Relaxed point defects in MgCdCu3In3Si4S16 (P-4)

Each is one defect in a periodic cell, named by the atoms that it adds and removes. Nearby atoms may have rearranged, and its site needn't be the most stable one. Unless it was free, the lattice is the bulk crystal's, which may come from another functional.

One interstitial Si atom (Cd4Cu12In12Mg4S64Si17, charge +3, atomic moments summing to 0.6 μB), relaxed in r2SCAN:
113
Lattice="11.3265 0 0 0 11.3265 0 0 0 19.4887" pbc="T T T"
Mg 0.01 5.638 0.018
Mg 5.66 5.641 0.011
Cd 2.829 8.476 0.003
Cd 8.497 8.485 0.022
S 1.238 1.454 1.44
S 6.912 1.462 1.417
S 4.394 4.143 1.439
S 10.053 4.14 1.427
S 4.407 9.806 1.449
S 1.279 7.12 1.462
S 6.92 7.129 1.456
S 10.097 9.8 1.467
Si 5.659 2.799 2.487
Si 11.305 2.799 2.493
Si 0.016 8.447 2.532
Si 5.657 8.466 2.52
S 4.273 1.57 3.561
S 9.895 1.609 3.58
S 1.368 4.011 3.578
S 7.04 3.998 3.592
S 9.95 7.248 3.623
S 4.278 7.258 3.628
S 7.052 9.675 3.599
S 1.379 9.642 3.672
In 5.687 11.317 4.838
In 11.226 11.27 4.81
Cu 2.84 2.806 4.853
Cu 8.468 2.8 4.933
In 5.667 5.618 4.86
In 11.317 5.609 4.874
Cu 8.484 8.457 4.916
Cu 2.829 8.423 4.979
S 1.586 1.34 6.113
S 4.11 4.159 6.22
S 9.735 4.234 6.24
S 7.268 6.99 6.212
S 4.088 9.946 6.243
S 9.665 9.939 6.239
S 7.211 1.373 6.261
S 1.638 6.888 6.291
Si 2.786 11.281 7.207
Si 2.908 5.515 7.286
Si 8.504 5.628 7.267
Si 8.438 11.311 7.297
S 1.368 10.035 8.245
S 9.82 1.191 8.411
S 7.123 4.426 8.372
S 4.27 6.78 8.367
S 9.879 6.867 8.351
S 7.066 10.091 8.407
S 3.783 1.283 8.578
S 1.671 4.373 8.709
Si 1.773 2.142 8.87
In 2.932 8.549 9.426
Cu 0.184 0.13 9.604
Cu 11.231 5.554 9.615
In 8.503 8.485 9.65
In 8.455 2.817 9.672
Cu 5.724 5.626 9.726
Cu 5.755 11.239 9.861
S 4.471 4.025 10.801
S 1.244 7.13 10.842
S 10.243 9.818 10.913
S 6.848 1.493 11.041
S 1.384 1.572 11.017
S 10.077 4.201 11.025
S 6.906 7.093 11.018
S 4.377 9.827 11.018
Si 11.31 2.832 12.045
In 2.908 5.523 11.957
Si 5.666 8.466 12.036
Si 0.032 8.506 12.142
Si 5.651 2.843 12.175
S 9.976 7.25 13.147
S 4.279 1.598 13.212
S 10.037 1.627 13.212
S 7.057 4.054 13.217
S 6.96 9.639 13.222
S 1.422 9.709 13.179
S 1.326 4.059 13.335
S 4.32 7.217 13.308
Cu 8.514 2.802 14.503
Cu 2.821 8.516 14.545
Cu 8.519 8.471 14.477
In 5.657 0.003 14.568
Cu 2.86 2.771 14.554
In 0.027 11.291 14.574
In 5.781 5.548 14.731
In 11.229 5.775 14.726
S 7.315 1.349 15.811
S 4.059 9.93 15.842
S 9.71 9.919 15.8
S 1.622 1.353 15.851
S 4.014 4.265 15.85
S 9.688 4.26 15.859
S 1.651 7.055 15.864
S 7.334 7.055 15.86
Si 8.508 11.293 16.933
Si 2.833 5.651 16.989
Si 8.505 5.653 16.994
Si 2.839 11.299 16.956
S 4.177 1.23 18.005
S 9.848 1.223 17.986
S 1.487 4.388 18.01
S 7.146 4.394 18.006
S 4.186 6.906 18.012
S 9.852 6.904 18.032
S 1.496 10.04 18
S 7.174 10.036 17.994
Cd 2.822 2.789 19.485
Cd 8.494 2.786 19.458
Mg 5.666 11.282 19.465
Mg 11.322 11.288 19.469

One interstitial In atom (Cd4Cu12In13Mg4S64Si16, charge +3), loosely relaxed in r2SCAN:
113
Lattice="11.3265 0 0 0 11.3265 0 0 0 19.4887" pbc="T T T"
Mg 5.666 5.67 0.003
Mg 5.658 11.322 0.003
S 1.255 7.134 1.441
S 10.076 9.856 1.441
S 1.26 1.48 1.451
S 6.927 1.493 1.463
S 4.401 4.169 1.464
S 10.068 4.182 1.453
S 6.921 7.158 1.488
S 4.404 9.833 1.488
Si 0.001 2.83 2.464
Si 5.665 2.83 2.501
Si 0.003 8.495 2.452
Si 5.663 8.496 2.537
S 4.29 1.617 3.618
S 9.934 1.656 3.612
S 1.395 4.007 3.61
S 7.039 4.046 3.619
S 9.922 7.336 3.594
S 1.408 9.654 3.597
S 4.286 7.291 3.667
S 7.042 9.701 3.664
In 0.107 5.779 4.695
In 11.223 11.211 4.698
In 5.666 0.01 4.896
Cu 8.451 2.809 4.906
Cu 2.876 2.854 4.908
In 5.662 5.654 4.897
Cu 2.816 8.465 4.969
Cu 8.512 8.525 4.963
S 1.593 1.324 6.129
S 9.735 4.339 6.127
S 7.328 6.989 6.237
S 4.001 10.002 6.24
S 7.277 1.399 6.27
S 4.051 4.265 6.272
S 1.575 7.013 6.289
S 9.753 9.976 6.288
Si 8.473 0 7.303
Si 2.856 5.664 7.305
In 0.001 2.831 7.364
Si 8.49 5.685 7.422
Si 2.838 11.305 7.424
S 4.188 1.261 8.435
S 7.139 4.402 8.433
S 9.89 6.887 8.448
S 1.437 10.103 8.449
S 4.159 6.829 8.486
S 7.171 10.164 8.488
S 9.825 1.237 8.601
S 1.502 4.424 8.599
Cu 5.696 5.65 9.75
Cu 5.632 0.016 9.752
Cu 11.29 5.72 9.816
In 2.826 8.494 9.828
In 8.501 8.495 9.827
Cu 0.033 11.274 9.812
In 2.949 2.724 10.025
In 8.378 2.939 10.023
S 1.182 1.437 11.118
S 6.828 1.429 11.131
S 4.501 4.235 11.13
S 10.147 4.222 11.115
S 1.217 7.121 11.109
S 6.873 7.114 11.063
S 4.455 9.877 11.062
S 10.11 9.87 11.107
Si -0.001 8.495 12.219
Si 5.662 8.495 12.179
Si 0.001 2.83 12.256
Si 5.665 2.833 12.268
S 4.288 7.266 13.233
S 7.039 9.723 13.231
S 4.268 1.607 13.28
S 9.941 1.604 13.276
S 1.386 4.059 13.275
S 7.06 4.057 13.281
S 9.947 7.269 13.264
S 1.378 9.721 13.264
Cu 2.824 2.833 14.595
Cu 8.503 2.83 14.598
In 0.001 5.678 14.623
In 5.663 5.684 14.606
Cu 2.845 8.489 14.553
Cu 8.482 8.502 14.554
In 0 11.312 14.624
In 5.663 11.305 14.604
S 1.614 1.375 15.893
S 7.267 1.378 15.877
S 4.059 4.282 15.877
S 9.714 4.29 15.894
S 1.633 7.051 15.88
S 7.279 7.06 15.878
S 4.048 9.931 15.877
S 9.694 9.938 15.88
Si 8.485 0 16.962
Si 2.841 5.662 16.96
Si 8.488 5.675 16.963
Si 2.839 11.315 16.961
S 4.176 1.246 18.032
S 9.828 1.264 18.019
S 1.499 4.399 18.02
S 7.151 4.42 18.035
S 4.178 6.916 18.036
S 9.823 6.937 18.033
S 1.503 10.052 18.029
S 7.147 10.075 18.038
Mg 0.007 0.006 19.435
Mg 11.32 5.657 19.437
Cd 2.844 2.83 19.454
Cd 8.484 2.833 19.455
Cd 2.855 8.494 19.471
Cd 8.473 8.498 19.474

One interstitial In atom (Cd4Cu12In13Mg4S64Si16, charge +1), relaxed in r2SCAN:
113
Lattice="11.3265 0 0 0 11.3265 0 0 0 19.4887" pbc="T T T"
Cd 2.79 8.491 0.016
Cd 8.535 8.487 0.006
Cd 2.733 2.872 0.135
Mg 5.641 5.763 0.139
Mg 5.662 11.23 0.121
Cd 8.595 2.755 0.155
S 1.207 1.452 1.507
S 6.898 1.482 1.496
S 4.42 4.156 1.487
S 10.134 4.185 1.508
S 1.245 7.147 1.499
S 6.943 7.225 1.524
S 4.36 9.784 1.527
S 10.068 9.839 1.498
Si 0.008 2.822 2.608
Si 5.662 2.826 2.601
Si 5.656 8.504 2.624
Si 11.319 8.493 2.577
S 4.283 1.61 3.668
S 9.937 1.627 3.682
S 1.397 4.023 3.685
S 7.039 4.049 3.661
S 4.291 7.253 3.678
S 9.942 7.282 3.665
S 1.37 9.699 3.669
S 7.021 9.742 3.69
In 5.647 0.007 5.016
Cu 2.841 2.815 4.997
Cu 8.482 2.835 4.986
In 0 5.659 4.959
In 5.666 5.654 5
Cu 2.829 8.479 4.964
Cu 8.486 8.502 4.964
In 11.317 11.317 4.97
S 1.6 1.364 6.287
S 7.262 1.39 6.305
S 4.061 4.27 6.304
S 9.716 4.289 6.28
S 1.61 7.026 6.277
S 7.275 7.045 6.286
S 4.036 9.935 6.29
S 9.701 9.952 6.281
Si 8.489 0.004 7.363
Si 2.824 5.65 7.359
Si 8.499 5.667 7.355
Si 2.814 11.312 7.363
S 4.191 1.203 8.449
S 1.444 4.437 8.444
S 7.122 4.449 8.442
S 4.197 6.868 8.447
S 9.878 6.883 8.436
S 1.433 10.094 8.442
S 7.111 10.112 8.445
S 9.868 1.213 8.45
In 2.816 2.82 9.743
In 8.491 2.831 9.741
Cu 5.649 5.644 9.744
Cu 11.321 5.661 9.743
In 2.811 8.482 9.734
In 8.492 8.491 9.726
Cu 5.654 11.322 9.752
Cu 11.309 11.306 9.752
S 6.878 7.108 11.043
S 1.203 1.437 11.061
S 6.879 1.449 11.068
S 4.43 4.198 11.071
S 10.101 4.214 11.062
S 1.214 7.103 11.07
S 4.427 9.863 11.052
S 10.089 9.863 11.073
Si 5.656 2.823 12.131
Si 11.316 2.826 12.12
Si 5.655 8.483 12.104
Si 11.314 8.481 12.131
S 4.277 1.602 13.229
S 9.925 1.644 13.229
S 1.379 4.004 13.233
S 7.033 4.048 13.23
S 4.289 7.268 13.21
S 9.945 7.267 13.235
S 1.357 9.697 13.23
S 7.021 9.694 13.214
Cu 2.793 2.736 14.55
Cu 8.523 2.919 14.549
In 0.017 5.644 14.493
In 5.729 5.726 14.497
Cu 2.826 8.475 14.511
Cu 8.472 8.48 14.524
In 5.581 11.246 14.488
In 11.28 11.321 14.482
S 7.295 1.327 15.735
S 4.02 4.312 15.75
S 1.644 6.995 15.814
S 9.665 9.972 15.814
S 1.579 1.291 15.873
S 9.723 4.351 15.895
S 7.283 7.087 15.907
S 4.019 9.878 15.881
Si 2.649 11.12 16.946
Si 2.823 5.654 16.956
Si 8.673 5.863 16.969
Si 8.487 11.318 16.951
In 5.699 2.849 17.597
S 10.053 7.163 17.926
S 1.287 9.839 17.946
S 9.811 1.259 18.024
S 1.501 4.393 18.034
S 4.164 6.88 18.05
S 7.15 10.096 18.05
S 3.799 0.892 18.346
S 7.583 4.822 18.451
Mg 11.313 5.714 19.473
Mg 11.324 11.274 19.474

One interstitial In atom (Cd4Cu12In13Mg4S64Si16, charge +2, atomic moments summing to 0.7 μB), relaxed in r2SCAN:
113
Lattice="11.3265 0 0 0 11.3265 0 0 0 19.4887" pbc="T T T"
Mg 5.665 5.668 0
Mg 5.661 11.322 -0.001
S 1.248 7.137 1.441
S 10.08 9.854 1.441
S 1.256 1.491 1.472
S 6.925 1.492 1.456
S 4.402 4.171 1.456
S 10.071 4.172 1.473
S 6.923 7.158 1.47
S 4.404 9.832 1.469
Si 0.001 2.831 2.515
Si 5.664 2.832 2.501
Si 0.001 8.495 2.472
Si 5.663 8.495 2.524
S 4.292 1.625 3.617
S 7.035 4.038 3.617
S 4.286 7.28 3.629
S 9.929 7.335 3.608
S 1.399 9.655 3.608
S 7.041 9.711 3.628
S 9.95 1.639 3.655
S 1.379 4.025 3.654
In 0.076 5.78 4.787
In 11.253 11.21 4.788
Cu 8.432 2.778 4.924
Cu 2.896 2.885 4.924
In 5.671 5.666 4.893
In 5.657 11.324 4.892
Cu 2.845 8.475 4.955
Cu 8.482 8.515 4.953
S 1.712 1.23 6.069
S 9.616 4.434 6.068
S 7.253 1.366 6.285
S 4.075 4.297 6.285
S 1.611 7.039 6.293
S 7.241 7.066 6.261
S 4.087 9.925 6.261
S 9.716 9.951 6.292
Si 2.913 5.721 7.341
Si 8.415 11.268 7.341
In 0.001 2.833 7.406
Si 8.449 5.731 7.376
Si 2.879 11.259 7.377
S 4.206 1.221 8.43
S 7.122 4.443 8.428
S 4.25 6.936 8.448
S 9.864 6.899 8.438
S 1.464 10.091 8.439
S 7.077 10.054 8.447
S 9.705 1.092 8.666
S 1.624 4.572 8.667
Cu 5.687 5.686 9.757
Cu 11.275 5.735 9.804
In 2.838 8.491 9.824
In 8.489 8.499 9.822
Cu 0.051 11.255 9.805
Cu 5.642 11.305 9.758
In 2.954 2.764 9.933
In 8.373 2.9 9.932
S 6.824 1.428 11.118
S 1.2 1.457 11.068
S 4.504 4.236 11.117
S 10.127 4.207 11.068
S 1.219 7.126 11.113
S 6.886 7.115 11.101
S 4.442 9.876 11.101
S 10.108 9.863 11.113
Si 0 2.832 12.201
Si 5.664 2.832 12.242
Si 0 8.494 12.214
Si 5.664 8.495 12.192
S 4.272 1.615 13.281
S 9.952 1.608 13.253
S 7.055 4.048 13.281
S 1.375 4.055 13.252
S 4.29 7.268 13.252
S 9.951 7.266 13.268
S 1.375 9.724 13.267
S 7.039 9.722 13.252
Cu 2.816 2.838 14.582
Cu 8.511 2.825 14.583
In 0.004 5.667 14.605
In 5.666 5.674 14.599
Cu 2.837 8.491 14.56
Cu 8.49 8.499 14.561
In 5.66 11.316 14.599
In 11.325 11.324 14.606
S 1.61 1.381 15.889
S 7.275 1.381 15.876
S 4.051 4.282 15.876
S 9.717 4.285 15.889
S 1.625 7.044 15.878
S 7.282 7.051 15.878
S 4.045 9.938 15.877
S 9.703 9.947 15.878
Si 8.492 0.004 16.961
Si 2.835 5.66 16.961
Si 8.494 5.669 16.961
Si 2.832 11.32 16.959
S 4.167 1.247 18.037
S 9.831 1.264 18.028
S 1.496 4.399 18.028
S 7.159 4.417 18.039
S 4.171 6.913 18.035
S 9.828 6.926 18.036
S 1.5 10.063 18.035
S 7.156 10.076 18.037
Mg 0.011 0.014 19.458
Cd 2.835 2.828 19.471
Cd 8.493 2.835 19.472
Mg 11.317 5.649 19.459
Cd 2.842 8.49 19.476
Cd 8.486 8.5 19.478

S in place of one Cu atom (Cd4Cu11In12Mg4S65Si16, charge +1), loosely relaxed in r2SCAN:
112
Lattice="11.3265 0 0 0 11.3265 0 0 0 19.4887" pbc="T T T"
Mg 5.726 0.039 0.011
S 7.102 1.578 1.304
S 1.257 1.455 1.418
S 4.472 4.18 1.415
S 6.952 7.137 1.446
S 4.463 9.812 1.415
S 10.178 4.182 1.529
S 1.312 7.113 1.486
S 10.094 9.762 1.452
Si 5.814 2.85 2.406
Si 11.262 2.668 2.509
Si 0.029 8.442 2.529
Si 5.693 8.479 2.508
S 4.482 1.502 3.311
S 9.849 1.517 3.6
S 7.096 4.064 3.606
S 4.312 7.289 3.616
S 1.366 9.701 3.63
S 7.074 9.67 3.625
S 9.995 7.225 3.663
S 1.275 3.737 3.928
In 5.719 0.035 4.841
S 2.192 2.115 4.818
Cu 8.495 2.823 4.941
In 5.67 5.649 4.918
Cu 8.484 8.414 4.93
Cu 2.857 8.491 4.907
In 11.124 11.139 4.877
In 11.277 5.803 5.249
S 3.919 10.146 6.118
S 7.253 1.379 6.252
S 9.686 4.255 6.312
S 4.075 4.381 6.26
S 7.264 7.007 6.263
S 1.686 7.139 6.328
S 9.61 9.866 6.327
S 1.124 1.319 6.522
Si 2.775 0.033 7.416
Si 8.442 5.642 7.389
Si 2.942 5.735 7.377
Si 8.408 11.303 7.371
S 4.144 1.295 8.404
S 1.514 4.532 8.436
S 9.838 6.867 8.442
S 7.024 10.096 8.441
S 9.779 1.182 8.472
S 7.073 4.435 8.47
S 4.265 6.985 8.48
S 1.44 10.106 8.466
Cu 5.602 0.046 9.733
Cu 0.003 5.686 9.743
Cu 11.307 0.016 9.755
In 2.814 2.906 9.803
In 8.47 2.853 9.794
Cu 5.668 5.703 9.787
In 2.851 8.516 9.832
In 8.471 8.518 9.75
S 1.212 1.472 11.047
S 6.842 1.469 11.055
S 10.119 4.219 11.054
S 4.444 4.251 11.096
S 1.204 7.138 11.068
S 6.89 7.152 11.093
S 4.436 9.927 11.108
S 10.093 9.884 11.058
Si -0.001 2.84 12.151
Si 5.657 2.852 12.165
Si 5.675 8.539 12.168
Si 11.313 8.514 12.153
S 4.289 1.628 13.244
S 9.956 1.618 13.23
S 1.384 4.052 13.226
S 7.049 4.062 13.231
S 4.301 7.309 13.237
S 9.948 7.283 13.226
S 1.37 9.727 13.228
S 7.054 9.756 13.238
Cu 2.836 2.843 14.549
Cu 8.508 2.846 14.537
In 0.02 5.681 14.528
In 5.679 5.686 14.542
Cu 2.835 8.517 14.541
Cu 8.506 8.517 14.53
In 0.014 0.018 14.557
In 5.677 0.03 14.566
S 4.07 4.293 15.842
S 9.735 4.306 15.833
S 1.63 7.046 15.845
S 7.299 7.069 15.845
S 9.728 9.952 15.844
S 1.64 1.377 15.865
S 7.303 1.402 15.868
S 4.068 9.956 15.852
Si 8.524 0.011 16.928
Si 2.851 5.667 16.922
Si 8.527 5.692 16.91
Si 2.849 11.318 16.948
S 4.179 1.236 18.044
S 9.913 1.244 17.974
S 1.524 4.41 18.018
S 7.207 4.437 17.997
S 4.186 6.924 17.997
S 9.864 6.92 18.023
S 1.52 10.043 18.017
S 7.189 10.097 18.022
Cd 8.66 2.922 19.358
Mg 5.693 5.682 19.438
Cd 8.486 8.482 19.444
Cd 2.871 2.844 19.469
Mg 0.05 5.674 19.464
Cd 2.865 8.48 19.472
Mg 0.001 11.264 19.455

S in place of one Mg atom (Cd4Cu12In12Mg3S65Si16, charge -2), loosely relaxed in r2SCAN:
112
Lattice="11.3265 0 0 0 11.3265 0 0 0 19.4887" pbc="T T T"
Mg 5.591 5.607 0.01
Cd 8.569 8.583 0.07
S 1.338 0.663 0.592
S 4.288 3.993 1.311
S 10.158 4.039 1.346
S 6.878 1.466 1.435
S 1.239 7.139 1.442
S 6.85 7.179 1.401
S 4.35 9.84 1.423
S 10.161 9.867 1.446
S 1.467 1.557 2.457
Si 5.614 2.817 2.474
Si 5.602 8.503 2.483
Si 11.251 8.469 2.496
Si 11.22 2.937 2.791
S 6.974 4.116 3.532
S 9.865 7.247 3.619
S 4.233 7.284 3.605
S 6.99 9.688 3.613
S 1.326 9.561 3.695
S 4.342 1.687 3.754
S 9.746 1.756 3.764
S 1.237 4.22 3.862
In 0.026 0.085 4.674
In 5.628 5.698 4.893
Cu 8.47 8.514 4.933
In 5.676 11.316 4.933
Cu 2.777 2.904 5.005
Cu 8.273 2.943 5.012
Cu 2.834 8.455 4.992
In 11.207 5.825 5.104
S 1.573 1.368 6.235
S 9.708 10.039 6.151
S 7.189 1.399 6.333
S 4.047 4.343 6.279
S 9.608 4.321 6.306
S 7.218 7.066 6.263
S 4.04 9.959 6.264
S 1.592 7.11 6.39
Si 2.795 0.009 7.311
Si 8.506 0.021 7.295
Si 2.823 5.691 7.379
Si 8.408 5.691 7.372
S 4.174 1.212 8.422
S 9.87 1.231 8.411
S 1.452 4.447 8.444
S 9.821 6.884 8.441
S 1.434 10.131 8.434
S 7.138 10.124 8.407
S 7.063 4.458 8.47
S 4.198 6.895 8.475
Cu 11.302 0.017 9.74
In 2.824 2.823 9.747
In 8.493 2.835 9.716
Cu 11.293 5.655 9.735
In 2.806 8.523 9.743
In 8.487 8.53 9.742
Cu 5.657 11.323 9.708
Cu 5.63 5.672 9.78
S 6.882 1.457 11.019
S 1.197 7.121 11.029
S 6.894 7.119 11.034
S 4.453 9.868 11.042
S 1.217 1.45 11.057
S 4.434 4.194 11.068
S 10.1 4.189 11.053
S 10.104 9.874 11.061
Si 5.679 2.823 12.131
Si 11.324 2.819 12.148
Si 5.668 8.483 12.12
Si 11.314 8.482 12.142
S 4.324 1.6 13.204
S 9.981 1.592 13.241
S 7.057 4.036 13.215
S 1.362 4.065 13.209
S 4.306 7.227 13.17
S 9.951 7.238 13.208
S 1.352 9.695 13.218
S 7.059 9.688 13.176
Cu 8.516 2.815 14.535
Cu 2.868 2.864 14.475
In 5.689 5.657 14.543
Cu 2.823 8.431 14.459
Cu 8.474 8.451 14.509
In 5.718 11.315 14.533
In 11.314 5.647 14.583
In 0.005 11.297 14.631
S 1.727 1.34 15.734
S 4.121 9.847 15.694
S 7.325 1.337 15.816
S 4.062 4.299 15.823
S 1.626 7.026 15.831
S 9.681 9.892 15.803
S 9.698 4.267 15.869
S 7.287 7.011 15.863
Si 2.917 11.221 16.806
Si 2.843 5.658 16.945
Si 8.492 5.639 16.99
Si 8.527 11.293 16.966
S 4.356 1.168 17.741
S 1.49 10.112 17.808
S 9.901 1.049 18.049
S 1.523 4.371 17.981
S 7.157 10.004 17.992
S 7.187 4.383 18.09
S 4.117 6.918 18.067
S 9.816 6.887 18.068
Cd 2.774 2.499 19.214
Cd 8.573 2.626 19.383
Cd 2.65 8.622 19.407
Mg 5.65 11.282 19.419
Mg 0.053 5.626 19.465

S in place of one Mg atom (Cd4Cu12In12Mg3S65Si16, charge -4), loosely relaxed in r2SCAN:
112
Lattice="11.3265 0 0 0 11.3265 0 0 0 19.4887" pbc="T T T"
Mg 0.054 5.638 0.012
Mg 5.612 5.609 0.054
Cd 8.57 8.597 0.076
S 1.369 0.67 0.539
S 4.285 4.003 1.331
S 10.134 4.014 1.312
S 10.244 9.895 1.334
S 1.292 7.153 1.431
S 6.878 7.188 1.421
S 6.861 1.502 1.46
S 4.36 9.811 1.472
S 1.472 1.56 2.409
Si 11.308 8.519 2.44
Si 5.61 2.855 2.532
Si 5.633 8.488 2.548
Si 11.212 2.921 2.752
S 9.892 7.318 3.513
S 7.033 9.802 3.517
S 6.945 4.148 3.599
S 4.355 7.257 3.731
S 1.358 9.6 3.675
S 4.346 1.681 3.776
S 9.773 1.745 3.769
S 1.217 4.242 3.769
In 0.042 0.086 4.743
Cu 8.607 8.723 4.783
Cu 2.674 2.86 4.922
In 5.727 0.004 4.977
Cu 8.309 2.958 5.004
In 11.2 5.872 5.014
Cu 2.842 8.439 4.975
In 5.743 5.668 5.257
S 7.379 7.385 6.111
S 3.797 4.37 6.192
S 9.604 4.444 6.227
S 9.777 10.061 6.194
S 1.595 1.368 6.268
S 7.259 1.393 6.336
S 4.052 9.96 6.254
S 1.488 7.174 6.375
Si 8.348 5.855 7.214
Si 2.839 0.007 7.339
Si 8.604 0.075 7.38
Si 2.674 5.706 7.364
S 6.71 4.658 7.731
S 4.083 6.881 8.443
S 4.211 1.19 8.473
S 9.885 1.283 8.481
S 1.356 4.448 8.468
S 9.743 6.818 8.521
S 1.448 10.161 8.453
S 7.169 10.179 8.451
Cu 5.689 5.608 9.529
In 2.796 2.83 9.727
In 2.757 8.513 9.746
Cu 5.677 0.009 9.832
Cu 11.288 0.047 9.764
In 8.078 2.994 9.761
Cu 11.262 5.619 9.817
In 8.462 8.535 9.763
S 4.577 4.099 10.908
S 6.857 6.995 10.916
S 1.17 7.125 11.042
S 1.239 1.468 11.09
S 4.456 9.759 11.061
S 10.106 9.872 11.082
S 10.139 4.212 11.186
S 6.806 1.112 11.505
Si 5.643 8.303 12.078
Si 5.619 2.713 12.173
Si 0.039 2.879 12.179
Si 11.307 8.486 12.167
S 7.006 3.977 13.236
S 4.258 7.089 13.153
S 9.967 7.213 13.229
S 7.056 9.423 13.175
S 10.052 1.614 13.298
S 4.129 1.7 13.279
S 1.443 4.087 13.274
S 1.356 9.67 13.263
In 5.777 0.024 14.154
Cu 8.521 2.803 14.545
Cu 2.875 8.396 14.468
Cu 2.811 2.92 14.638
In 0.013 5.625 14.581
In 5.686 5.594 14.555
Cu 8.515 8.357 14.564
In 0.023 11.302 14.66
S 4.19 9.92 15.552
S 7.295 1.262 15.716
S 1.707 1.342 15.843
S 9.679 9.865 15.808
S 4.092 4.286 15.937
S 9.704 4.256 15.883
S 1.65 7.017 15.858
S 7.274 6.967 15.897
Si 3.001 11.208 16.764
Si 8.473 11.26 16.919
Si 8.494 5.609 17.011
Si 2.865 5.674 16.993
S 4.419 1.143 17.756
S 1.589 10.067 17.766
S 9.845 1.032 18.002
S 1.546 4.396 18.043
S 7.13 9.982 18.003
S 7.178 4.364 18.111
S 4.166 6.93 18.089
S 9.808 6.867 18.093
Cd 2.839 2.496 19.196
Cd 8.544 2.592 19.371
Cd 2.716 8.625 19.411
Mg 5.657 11.262 19.473

S in place of one Mg atom (Cd4Cu12In12Mg3S65Si16, charge -1, atomic moments summing to 0.7 μB), loosely relaxed in r2SCAN:
112
Lattice="11.3265 0 0 0 11.3265 0 0 0 19.4887" pbc="T T T"
Cd 8.607 8.619 0.066
S 1.558 0.704 0.555
S 10.148 4.019 1.324
S 6.88 1.478 1.424
S 4.321 4.076 1.356
S 6.896 7.195 1.401
S 4.356 9.819 1.434
S 10.235 9.905 1.411
S 1.26 7.141 1.467
S 1.373 1.415 2.419
Si 5.633 2.826 2.474
Si 5.626 8.491 2.486
Si 11.278 8.493 2.497
Si 11.214 2.944 2.762
S 6.993 4.1 3.547
S 4.257 7.274 3.605
S 9.877 7.266 3.597
S 7.003 9.697 3.607
S 4.322 1.674 3.698
S 1.326 9.587 3.73
S 9.813 1.723 3.79
S 1.265 4.204 3.783
Cu 2.765 2.88 4.946
In 5.632 5.681 4.91
Cu 8.457 8.493 4.923
In 5.655 11.306 4.919
In 11.296 11.321 4.858
Cu 8.309 2.924 5.008
Cu 2.853 8.448 4.981
In 11.225 5.82 5.062
S 1.58 1.363 6.235
S 9.664 9.972 6.224
S 7.199 1.38 6.298
S 4.03 4.314 6.257
S 9.643 4.326 6.292
S 7.223 7.05 6.262
S 4.041 9.959 6.265
S 1.598 7.09 6.357
Si 2.804 0.007 7.328
Si 8.467 0.007 7.331
Si 2.817 5.67 7.369
Si 8.427 5.686 7.371
S 4.178 1.221 8.423
S 9.848 1.222 8.411
S 1.445 4.439 8.44
S 7.074 4.444 8.447
S 9.827 6.886 8.442
S 1.434 10.125 8.429
S 7.102 10.115 8.432
S 4.192 6.883 8.454
Cu 5.635 0.003 9.73
Cu 11.297 0.014 9.735
In 8.486 2.835 9.733
Cu 11.296 5.655 9.734
In 2.805 8.508 9.741
In 2.817 2.823 9.756
Cu 5.633 5.659 9.757
In 8.477 8.517 9.753
S 6.877 1.453 11.031
S 1.194 7.12 11.03
S 6.876 7.11 11.034
S 4.433 9.862 11.048
S 1.205 1.449 11.055
S 4.433 4.196 11.062
S 10.094 4.194 11.052
S 10.095 9.873 11.054
Si 5.67 2.824 12.133
Si 11.314 2.821 12.148
Si 5.656 8.48 12.122
Si 11.31 8.487 12.136
S 4.311 1.599 13.208
S 9.962 1.599 13.238
S 7.045 4.034 13.221
S 1.357 4.06 13.21
S 4.295 7.234 13.186
S 9.944 7.246 13.203
S 1.348 9.704 13.213
S 7.042 9.689 13.184
Cu 8.496 2.808 14.546
Cu 2.857 2.853 14.481
In 5.683 5.658 14.542
Cu 2.816 8.452 14.469
Cu 8.47 8.456 14.507
In 5.705 11.316 14.534
In 11.304 5.649 14.565
In 11.313 11.303 14.606
S 4.099 9.862 15.732
S 1.699 1.344 15.753
S 7.308 1.338 15.841
S 4.046 4.3 15.827
S 1.606 7.04 15.827
S 9.679 9.899 15.803
S 9.693 4.272 15.865
S 7.281 7.02 15.861
Si 2.879 11.228 16.82
Si 2.83 5.675 16.924
Si 8.49 5.648 16.978
Si 8.531 11.294 16.971
S 4.314 1.155 17.805
S 1.465 10.125 17.873
S 1.488 4.404 17.972
S 4.119 6.919 18.05
S 7.162 10.006 18.001
S 9.907 1.057 18.055
S 7.172 4.394 18.072
S 9.811 6.896 18.067
Cd 2.904 2.715 19.182
Cd 8.538 2.634 19.334
Cd 2.679 8.585 19.404
Mg 5.659 11.258 19.444
Mg 0.037 5.663 19.482
Mg 5.63 5.656 19.486
